Relaxed structures from a DFT study of Be in place of Zn at the 180° domain wall on (21-30) in wurtzite ZnO

They can include metastable forms and reference structures, such as a clean host or a free molecule. Learned potentials proposed many of the starting structures, and made any amorphous part.

The defect with the wall at one place (BeO108Zn107), relaxed in r2SCAN+rVV10:
216
Lattice="10.3901 0 0 0 8.5351 0 -0.0003 3.0373 28.6637" pbc="T T T"
O 2.857 0.24 0.389
O 8.055 0.241 0.391
Zn 4.888 0.256 0.401
Zn 10.085 0.256 0.404
O 0.26 2.071 0.761
Zn 2.291 2.051 0.762
O 5.457 2.069 0.757
Zn 7.487 2.052 0.764
O 2.855 5.733 1.466
Zn 4.883 5.741 1.481
O 8.053 5.734 1.468
Zn 10.08 5.74 1.487
O 0.281 7.569 1.809
Zn 2.257 7.559 1.792
O 5.477 7.568 1.803
Zn 7.454 7.559 1.793
O 2.877 2.684 2.511
Zn 4.851 2.687 2.506
O 8.073 2.684 2.512
Zn 10.047 2.687 2.512
O 0.279 4.515 2.883
Zn 2.254 4.515 2.864
O 5.476 4.514 2.871
Zn 7.452 4.515 2.865
O 2.874 8.172 3.564
Zn 4.847 8.178 3.569
O 8.07 8.173 3.564
Zn 10.043 8.178 3.578
O 0.277 1.473 3.935
Zn 2.25 1.466 3.926
O 5.473 1.471 3.924
Zn 7.447 1.466 3.928
O 2.874 5.119 4.633
Zn 4.848 5.123 4.636
O 8.072 5.12 4.633
Zn 10.045 5.121 4.653
O 0.278 6.957 4.988
Zn 2.253 6.953 4.976
O 5.474 6.955 4.976
Zn 7.45 6.953 4.976
O 2.875 2.076 5.688
Zn 4.851 2.077 5.687
O 8.072 2.076 5.688
Zn 10.046 2.079 5.702
Zn 2.251 3.906 6.049
O 5.476 3.907 6.046
O 0.276 3.91 6.075
Zn 7.451 3.907 6.051
O 2.877 7.559 6.741
Zn 4.852 7.561 6.741
O 8.074 7.561 6.74
Zn 10.048 7.562 6.755
O 0.278 0.861 7.118
Zn 2.253 0.855 7.097
O 5.476 0.856 7.095
Zn 7.451 0.856 7.1
O 2.875 4.513 7.814
Zn 4.851 4.515 7.809
O 8.078 4.513 7.813
Zn 10.053 4.513 7.852
Zn 2.252 6.347 8.158
O 5.479 6.346 8.153
Zn 7.455 6.346 8.156
O 0.279 6.355 8.179
O 2.879 1.462 8.859
Zn 4.854 1.463 8.858
O 8.073 1.465 8.862
Zn 10.046 1.467 8.883
Zn 2.255 3.29 9.221
O 5.475 3.293 9.216
Zn 7.45 3.294 9.224
O 0.28 3.293 9.277
O 2.882 6.957 9.92
Zn 4.858 6.955 9.916
O 8.079 6.96 9.917
Zn 10.054 6.973 9.949
O 0.281 8.813 10.323
Zn 2.256 8.786 10.275
O 5.477 8.785 10.273
Zn 7.453 8.789 10.281
O 2.873 3.877 10.993
Zn 4.855 3.884 10.986
O 8.087 3.904 10.977
Zn 10.057 3.883 11.06
O 0.299 5.724 11.326
Zn 2.269 5.722 11.316
O 5.473 5.722 11.318
Zn 7.448 5.731 11.313
O 2.871 9.412 12.037
Zn 4.855 9.407 12.034
O 8.091 9.387 12.04
Zn 10.061 9.421 12.102
Zn 2.182 2.688 12.401
O 5.546 2.681 12.378
Zn 7.521 2.693 12.414
O 0.202 2.748 12.612
O 2.878 6.309 13.093
Zn 4.857 6.322 13.086
O 8.088 6.333 13.069
Zn 10.057 6.271 13.101
O 0.298 8.11 13.435
Zn 2.269 8.144 13.415
O 5.471 8.157 13.423
Zn 7.445 8.15 13.426
O 2.929 3.292 14.11
Zn 4.878 3.289 14.125
O 8.351 3.3 14.117
Be 10.038 3.283 14.13
O 0.204 4.864 14.424
Zn 2.184 5.065 14.46
O 5.548 5.099 14.468
Zn 7.523 5.068 14.463
O 2.884 8.803 15.171
Zn 4.867 8.809 15.187
O 8.097 8.789 15.173
Zn 10.068 8.852 15.156
O 0.183 2.225 15.319
Zn 2.225 2.078 15.437
O 5.551 2.071 15.482
Zn 7.581 2.108 15.469
Zn 10.094 5.732 16.133
O 2.847 5.721 16.178
Zn 4.888 5.744 16.186
O 8.071 5.754 16.203
Zn 2.306 7.539 16.54
O 0.27 7.559 16.506
Zn 7.485 7.558 16.55
O 5.45 7.556 16.565
Zn 0.243 2.711 17.259
O 2.271 2.664 17.308
Zn 5.534 2.692 17.344
O 7.559 2.701 17.345
Zn 2.878 4.462 17.693
O 4.908 4.487 17.7
Zn 8.109 4.516 17.723
O 10.134 4.525 17.69
Zn 0.296 8.162 18.39
O 2.324 8.161 18.401
Zn 5.49 8.177 18.429
O 7.517 8.176 18.416
Zn 2.914 9.995 18.703
O 4.895 10.008 18.731
Zn 8.13 9.994 18.735
O 10.107 10.004 18.684
Zn 0.341 5.124 19.442
O 2.313 5.113 19.444
Zn 5.52 5.119 19.442
O 7.495 5.128 19.463
Zn 2.928 6.945 19.797
O 4.902 6.946 19.815
Zn 8.124 6.955 19.808
O 10.1 6.953 19.798
Zn 0.337 10.607 20.467
O 2.31 10.6 20.485
Zn 5.529 10.607 20.502
O 7.504 10.606 20.502
O 10.103 3.898 20.849
Zn 2.935 3.891 20.856
O 4.908 3.9 20.862
Zn 8.129 3.899 20.863
Zn 0.337 7.561 21.565
O 2.309 7.552 21.565
Zn 5.533 7.557 21.577
O 7.506 7.558 21.576
Zn 2.93 9.387 21.904
O 4.906 9.39 21.915
Zn 8.13 9.391 21.916
O 10.106 9.398 21.896
Zn 0.336 4.504 22.615
O 2.31 4.504 22.617
Zn 5.532 4.507 22.624
O 7.507 4.507 22.625
Zn 2.933 6.335 22.977
O 4.908 6.337 22.983
Zn 8.131 6.337 22.982
O 10.106 6.338 22.974
Zn 0.335 9.994 23.672
O 2.311 9.989 23.675
Zn 5.53 9.993 23.683
O 7.506 9.992 23.683
Zn 2.935 3.286 24.027
O 4.908 3.29 24.036
Zn 8.132 3.288 24.033
O 10.105 3.291 24.031
Zn 0.338 6.947 24.739
O 2.311 6.94 24.741
Zn 5.533 6.947 24.745
O 7.507 6.941 24.745
Zn 2.935 8.771 25.088
O 4.909 8.777 25.098
Zn 8.133 8.771 25.093
O 10.106 8.778 25.091
Zn 0.333 3.896 25.802
O 2.308 3.896 25.791
Zn 5.528 3.897 25.804
O 7.503 3.898 25.796
Zn 2.932 5.724 26.16
O 4.906 5.727 26.157
Zn 8.128 5.724 26.163
O 10.102 5.728 26.154
Zn 0.329 9.387 26.869
O 2.306 9.377 26.856
Zn 5.526 9.387 26.872
O 7.503 9.378 26.86
Zn 2.898 11.204 27.183
O 4.926 11.211 27.199
Zn 8.095 11.205 27.186
O 10.123 11.213 27.2
O 2.326 6.341 27.909
O 7.523 6.342 27.911
Zn 0.296 6.36 27.906
Zn 5.493 6.36 27.906
Zn 2.893 8.156 28.262
O 4.923 8.171 28.274
Zn 8.091 8.156 28.266
O 10.122 8.173 28.277

The defect with the wall at one place (BeO108Zn107), relaxed in r2SCAN+rVV10:
216
Lattice="10.3901 0 0 0 8.5351 0 -0.0003 3.0373 28.6637" pbc="T T T"
O 2.86 0.24 0.391
O 8.057 0.241 0.391
Zn 4.89 0.256 0.403
Zn 10.087 0.256 0.404
O 0.262 2.071 0.759
Zn 2.292 2.052 0.761
O 5.458 2.07 0.756
Zn 7.489 2.052 0.761
O 2.856 5.733 1.467
Zn 4.885 5.741 1.482
O 8.054 5.734 1.467
Zn 10.081 5.74 1.487
O 0.282 7.569 1.81
Zn 2.258 7.558 1.792
O 5.478 7.568 1.805
Zn 7.455 7.559 1.792
O 2.877 2.685 2.51
Zn 4.851 2.688 2.504
O 8.073 2.685 2.51
Zn 10.047 2.688 2.509
O 0.279 4.515 2.883
Zn 2.254 4.514 2.864
O 5.476 4.514 2.873
Zn 7.452 4.515 2.864
O 2.873 8.172 3.565
Zn 4.847 8.178 3.57
O 8.07 8.173 3.564
Zn 10.042 8.178 3.577
O 0.276 1.474 3.933
Zn 2.25 1.466 3.924
O 5.472 1.472 3.923
Zn 7.446 1.466 3.925
O 2.873 5.119 4.635
Zn 4.847 5.123 4.636
O 8.071 5.12 4.633
Zn 10.044 5.121 4.652
O 0.277 6.957 4.988
Zn 2.252 6.953 4.976
O 5.472 6.955 4.977
Zn 7.448 6.953 4.976
O 2.873 2.077 5.686
Zn 4.848 2.078 5.685
O 8.07 2.076 5.686
Zn 10.044 2.08 5.699
O 5.473 3.907 6.047
Zn 7.449 3.907 6.05
O 0.274 3.91 6.074
Zn 2.249 3.906 6.05
O 2.874 7.56 6.743
Zn 4.85 7.561 6.741
O 8.071 7.561 6.74
Zn 10.045 7.562 6.755
O 0.275 0.861 7.115
Zn 2.25 0.856 7.095
O 5.473 0.857 7.094
Zn 7.447 0.856 7.096
O 2.872 4.513 7.816
Zn 4.848 4.515 7.81
O 8.075 4.513 7.812
Zn 10.049 4.513 7.851
Zn 2.249 6.347 8.158
O 5.476 6.346 8.154
Zn 7.452 6.346 8.156
O 0.275 6.355 8.179
O 2.875 1.464 8.856
Zn 4.85 1.465 8.855
O 8.069 1.466 8.857
Zn 10.042 1.469 8.879
Zn 2.252 3.291 9.225
O 5.47 3.294 9.219
Zn 7.446 3.295 9.224
O 0.276 3.294 9.277
O 2.878 6.957 9.921
Zn 4.854 6.954 9.917
O 8.074 6.959 9.917
Zn 10.049 6.972 9.948
O 0.276 8.813 10.317
Zn 2.25 8.787 10.27
O 5.472 8.786 10.269
Zn 7.448 8.789 10.274
O 2.869 3.879 10.998
Zn 4.85 3.885 10.989
O 8.082 3.904 10.977
Zn 10.052 3.886 11.058
O 0.295 5.726 11.327
Zn 2.265 5.724 11.32
O 5.468 5.724 11.321
Zn 7.443 5.73 11.314
O 2.865 9.415 12.03
Zn 4.848 9.409 12.027
O 8.084 9.387 12.031
Zn 10.054 9.423 12.092
Zn 2.18 2.688 12.411
O 5.54 2.681 12.383
Zn 7.518 2.692 12.417
O 0.196 2.747 12.609
O 2.873 6.315 13.099
Zn 4.855 6.322 13.094
O 8.083 6.332 13.072
Zn 10.054 6.271 13.105
O 0.291 8.114 13.425
Zn 2.263 8.153 13.413
O 5.464 8.164 13.418
Zn 7.438 8.151 13.414
O 2.915 3.288 14.121
Zn 4.862 3.295 14.12
O 8.343 3.291 14.119
Be 10.032 3.288 14.116
O 0.196 4.865 14.422
Zn 2.176 5.065 14.456
O 5.546 5.099 14.471
Zn 7.521 5.061 14.46
Zn 10.056 8.845 15.143
O 2.872 8.817 15.165
Zn 4.853 8.806 15.178
O 8.086 8.79 15.158
O 0.197 2.225 15.322
Zn 2.18 2.095 15.49
O 5.542 2.08 15.509
Zn 7.518 2.103 15.482
O 2.874 5.717 16.186
Zn 4.858 5.732 16.21
O 8.091 5.733 16.222
Zn 10.063 5.706 16.169
Zn 2.297 7.545 16.519
O 0.264 7.551 16.489
O 5.452 7.555 16.548
Zn 7.485 7.554 16.529
O 2.848 2.678 17.231
Zn 4.889 2.703 17.238
Zn 10.079 2.738 17.166
O 8.062 2.712 17.252
O 0.282 4.526 17.599
Zn 2.309 4.498 17.606
O 5.444 4.516 17.622
Zn 7.477 4.515 17.614
Zn 0.29 8.162 18.369
O 2.319 8.15 18.386
Zn 5.499 8.179 18.411
O 7.528 8.172 18.397
Zn 2.887 9.963 18.749
Zn 8.113 9.981 18.748
O 10.148 10.001 18.685
O 4.916 9.989 18.755
Zn 0.305 5.127 19.468
O 2.336 5.117 19.467
Zn 5.489 5.128 19.49
O 7.516 5.128 19.477
Zn 2.928 6.944 19.792
Zn 8.124 6.949 19.794
O 4.904 6.957 19.81
O 10.101 6.956 19.789
Zn 0.333 10.602 20.461
O 2.307 10.598 20.5
Zn 5.537 10.604 20.499
O 7.513 10.603 20.499
Zn 2.933 3.89 20.858
O 4.907 3.892 20.874
Zn 8.129 3.899 20.857
O 10.104 3.893 20.853
Zn 0.342 7.564 21.558
O 2.313 7.556 21.563
Zn 5.538 7.564 21.575
O 7.51 7.559 21.567
Zn 2.938 9.385 21.917
O 4.913 9.393 21.922
Zn 8.135 9.388 21.919
O 10.109 9.397 21.899
Zn 0.341 4.504 22.62
O 2.313 4.502 22.623
Zn 5.538 4.506 22.634
O 7.511 4.504 22.626
Zn 2.936 6.335 22.972
O 4.911 6.338 22.978
Zn 8.133 6.336 22.974
O 10.109 6.339 22.967
Zn 0.339 9.993 23.673
O 2.314 9.99 23.682
Zn 5.535 9.994 23.689
O 7.511 9.991 23.684
Zn 2.939 3.286 24.033
O 4.912 3.29 24.042
Zn 8.136 3.287 24.034
O 10.108 3.29 24.033
Zn 0.341 6.946 24.734
O 2.314 6.939 24.738
Zn 5.536 6.947 24.742
O 7.51 6.94 24.74
Zn 2.939 8.769 25.092
O 4.912 8.775 25.101
Zn 8.136 8.769 25.093
O 10.109 8.776 25.092
Zn 0.336 3.896 25.804
O 2.311 3.897 25.796
Zn 5.532 3.897 25.809
O 7.507 3.897 25.797
Zn 2.935 5.724 26.159
O 4.909 5.728 26.155
Zn 8.131 5.725 26.16
O 10.105 5.729 26.151
Zn 0.332 9.386 26.869
O 2.309 9.377 26.859
Zn 5.529 9.386 26.874
O 7.506 9.377 26.86
Zn 2.901 11.203 27.185
O 4.929 11.21 27.202
Zn 8.098 11.204 27.186
O 10.126 11.211 27.2
O 2.328 6.341 27.908
O 7.525 6.342 27.908
Zn 0.298 6.36 27.903
Zn 5.495 6.361 27.904
Zn 2.895 8.155 28.264
O 4.926 8.171 28.276
Zn 8.093 8.155 28.265
O 10.124 8.172 28.277
